Relaxed structures: Pnma Sb2Se3(100) on F-43m HoAuSn(110)

2 cells of Sb2Se3(100) on 3 of HoAuSn(110), with [010] along [1-1-2]; the film is strained by +1.8% and −1.2% in the plane and +0.0% along its normal. The learned potential PET-MAD placed the film on the substrate, for up to three pairs of terminations. DFT then relaxed up to 6 Å on each side of the interface, with the rest of the substrate held and the rest of the film rigid, and the same atoms of each slab alone.

The interface (30 Au, 30 Ho, 32 Sb, 48 Se and 30 Sn atoms), relaxed in r2SCAN+rVV10:
170
Lattice="4.6936 6.6378 0 -9.3873 6.6378 0 0 0 60.48" pbc="T T F"
Sn -7.042 6.595 6.932
Sn -2.348 6.595 6.932
Sn 2.345 6.595 6.932
Au -0.001 1.532 7.116
Ho -2.35 3.34 7.139
Ho 2.344 3.34 7.139
Au -4.695 8.17 7.116
Au -0.001 8.17 7.116
Ho -2.35 9.978 7.139
Ho 0 0.022 9.459
Sn -4.694 3.345 9.466
Sn 0 3.345 9.466
Au -7.04 5.004 9.49
Au -2.346 5.004 9.49
Au 2.347 5.004 9.49
Ho -4.693 6.66 9.459
Ho 0 6.66 9.459
Sn -4.694 9.983 9.466
Au 0 1.659 11.852
Ho -2.347 3.319 11.852
Ho 2.347 3.319 11.852
Sn -7.04 6.638 11.852
Sn -2.347 6.638 11.852
Sn 2.347 6.638 11.852
Au -4.694 8.297 11.852
Au 0 8.297 11.852
Ho -2.347 9.957 11.852
Ho 0 0 14.199
Sn -4.694 3.319 14.199
Sn 0 3.319 14.199
Au -7.04 4.978 14.199
Au -2.347 4.978 14.199
Au 2.347 4.978 14.199
Ho -4.694 6.638 14.199
Ho 0 6.638 14.199
Sn -4.694 9.957 14.199
Au 0 1.659 16.546
Ho -2.347 3.319 16.546
Ho 2.347 3.319 16.546
Sn -7.04 6.638 16.546
Sn -2.347 6.638 16.546
Sn 2.347 6.638 16.546
Au -4.694 8.297 16.546
Au 0 8.297 16.546
Ho -2.347 9.957 16.546
Ho 0 0 18.893
Sn -4.694 3.319 18.893
Sn 0 3.319 18.893
Au -7.04 4.978 18.893
Au -2.347 4.978 18.893
Au 2.347 4.978 18.893
Ho -4.694 6.638 18.893
Ho 0 6.638 18.893
Sn -4.694 9.957 18.893
Au 0 1.659 21.239
Ho -2.347 3.319 21.239
Ho 2.347 3.319 21.239
Sn -7.04 6.638 21.239
Sn -2.347 6.638 21.239
Sn 2.347 6.638 21.239
Au -4.694 8.297 21.239
Au 0 8.297 21.239
Ho -2.347 9.957 21.239
Ho 0 0 23.586
Sn -4.694 3.319 23.586
Sn 0 3.319 23.586
Au -7.04 4.978 23.586
Au -2.347 4.978 23.586
Au 2.347 4.978 23.586
Ho -4.694 6.638 23.586
Ho 0 6.638 23.586
Sn -4.694 9.957 23.586
Au 0.004 1.676 25.917
Ho -2.36 3.289 25.904
Sn -7.017 6.63 25.942
Sn 2.336 6.644 25.921
Sn -2.339 6.654 25.932
Ho -7.022 9.907 25.862
Ho -2.333 9.929 25.909
Au -4.68 8.224 25.977
Au 0 8.27 26.007
Sn -4.702 3.611 28.147
Sn -0.028 3.616 28.075
Au 2.375 4.938 28.113
Au -2.375 4.996 28.113
Sn -4.6 10.037 28.075
Ho 0.047 0.145 28.301
Au -7.03 5.047 28.257
Ho -0.075 6.941 28.632
Ho -4.772 6.833 28.753
Se 2.453 7.024 29.822
Se -2.392 6.733 30.127
Se 0.693 2.133 30.191
Sb -6.311 9.937 30.346
Se -0.12 9.214 30.603
Sb -7.861 5.738 30.796
Sb -2.35 3.122 31.461
Se -5.744 6.832 31.743
Se -3.425 10.065 32.168
Sb 2.055 7.049 32.528
Sb -2.943 7.125 33.099
Se -0.229 0.278 33.39
Sb -0.924 10.534 33.45
Se 2.303 3.636 33.489
Se -2.694 4.477 33.767
Se -0.702 7.939 34.2
Sb -4.676 11.069 34.422
Sb -6.722 7.903 34.496
Se -4.238 8.017 35.288
Se -6.586 4.833 35.56
Se -1.148 2.575 36.281
Se 1.199 5.894 36.281
Sb -1.426 5.247 37.059
Sb 0.921 8.566 37.059
Se -6.987 9.186 37.281
Se -4.64 12.505 37.281
Se -4.158 4.702 38.159
Se -1.811 8.021 38.159
Sb 0.134 1.669 38.448
Sb 2.481 4.988 38.448
Sb -4.871 7.679 39.14
Sb -2.524 10.998 39.14
Se -0.559 4.628 39.43
Se 1.788 7.947 39.43
Se -7.119 6.778 40.325
Se -4.772 10.097 40.325
Sb -3.296 4.101 40.539
Sb -0.949 7.42 40.539
Se -3.577 6.763 41.308
Se -1.231 10.082 41.308
Se -0.057 1.779 42.277
Se 2.29 5.098 42.277
Sb -6.816 9.075 43.061
Sb -4.469 12.394 43.061
Se -1.257 5.128 43.275
Se 1.089 8.447 43.275
Se -6.426 6.295 44.159
Se -4.079 9.614 44.159
Sb -1.34 2.694 44.441
Sb 1.007 6.013 44.441
Sb -3.375 6.64 45.139
Sb -1.028 9.959 45.139
Se 1.704 3.05 45.434
Se 4.051 6.369 45.434
Se -3.47 4.216 46.316
Se -1.123 7.535 46.316
Sb -7.283 6.914 46.533
Sb -4.936 10.233 46.533
Se -4.664 7.555 47.306
Se -2.317 10.874 47.306
Se -1.148 2.575 48.27
Se 1.199 5.894 48.27
Sb -1.428 5.293 49.087
Sb 0.919 8.612 49.087
Se -6.964 9.169 49.337
Se -4.617 12.488 49.337
Se -4.161 4.702 50.169
Se -1.814 8.021 50.169
Sb 0.083 1.709 50.446
Sb 2.43 5.028 50.446
Sb -5.04 7.806 51.315
Sb -2.693 11.125 51.315
Se -0.513 4.609 51.408
Se 1.834 7.928 51.408
Sb -3.368 4.148 52.551
Se -7.198 6.844 52.562
Sb -1.021 7.467 52.551
Se -4.851 10.163 52.562
Se -3.561 6.763 53.403
Se -1.214 10.082 53.403

The strained slab of Pnma Sb2Se3(100) alone (32 Sb and 48 Se atoms), relaxed in r2SCAN+rVV10:
80
Lattice="4.6936 6.6378 0 -9.3873 6.6378 0 0 0 38.4" pbc="T T F"
Se 0.239 2.263 7.635
Se 2.584 5.582 7.632
Se -1.032 5.651 8.468
Se 1.316 8.969 8.467
Sb -6.615 9.595 8.474
Sb -4.265 12.913 8.477
Se -6.115 6.756 9.604
Se -3.765 10.075 9.604
Sb -1.23 3.301 9.731
Sb 1.121 6.618 9.727
Sb -3.154 7.15 10.553
Sb -0.81 10.47 10.553
Se 2.001 3.507 10.86
Se 4.345 6.825 10.861
Se -3.16 4.667 11.659
Se -0.815 7.987 11.66
Sb -7.017 7.391 11.943
Sb -4.674 10.713 11.94
Se -4.361 8.004 12.741
Se -2.013 11.323 12.742
Se -0.856 3.046 13.67
Se 1.491 6.364 13.67
Sb -1.134 5.718 14.448
Sb 1.213 9.037 14.448
Se -6.695 9.657 14.67
Se -4.348 12.976 14.67
Se -3.865 5.173 15.548
Se -1.519 8.492 15.548
Sb 0.426 2.14 15.837
Sb 2.773 5.459 15.837
Sb -4.579 8.149 16.529
Sb -2.232 11.468 16.529
Se -0.267 5.099 16.819
Se 2.08 8.418 16.819
Se -6.827 7.248 17.714
Se -4.48 10.567 17.714
Sb -3.003 4.572 17.928
Sb -0.656 7.891 17.928
Se -3.285 7.234 18.697
Se -0.938 10.553 18.697
Se 0.236 2.25 19.666
Se 2.583 5.569 19.666
Sb -6.524 9.545 20.45
Sb -4.177 12.864 20.45
Se -0.965 5.598 20.663
Se 1.382 8.917 20.663
Se -6.134 6.765 21.547
Se -3.787 10.084 21.547
Sb -1.048 3.165 21.83
Sb 1.299 6.483 21.83
Sb -3.082 7.11 22.528
Sb -0.736 10.429 22.528
Se 1.996 3.52 22.823
Se 4.343 6.839 22.823
Se -3.178 4.686 23.705
Se -0.831 8.005 23.705
Sb -6.991 7.385 23.922
Sb -4.644 10.704 23.922
Se -4.372 8.025 24.695
Se -2.025 11.344 24.695
Se -0.856 3.046 25.659
Se 1.491 6.364 25.659
Sb -1.136 5.763 26.476
Sb 1.211 9.082 26.476
Se -6.672 9.64 26.726
Se -4.325 12.959 26.726
Se -3.868 5.173 27.558
Se -1.521 8.492 27.558
Sb 0.376 2.18 27.835
Sb 2.722 5.499 27.835
Sb -4.747 8.277 28.704
Sb -2.401 11.596 28.704
Se -0.22 5.08 28.797
Se 2.126 8.399 28.797
Sb -3.076 4.618 29.939
Sb -0.729 7.937 29.939
Se -6.906 7.315 29.951
Se -4.559 10.634 29.951
Se -3.269 7.234 30.791
Se -0.922 10.552 30.791
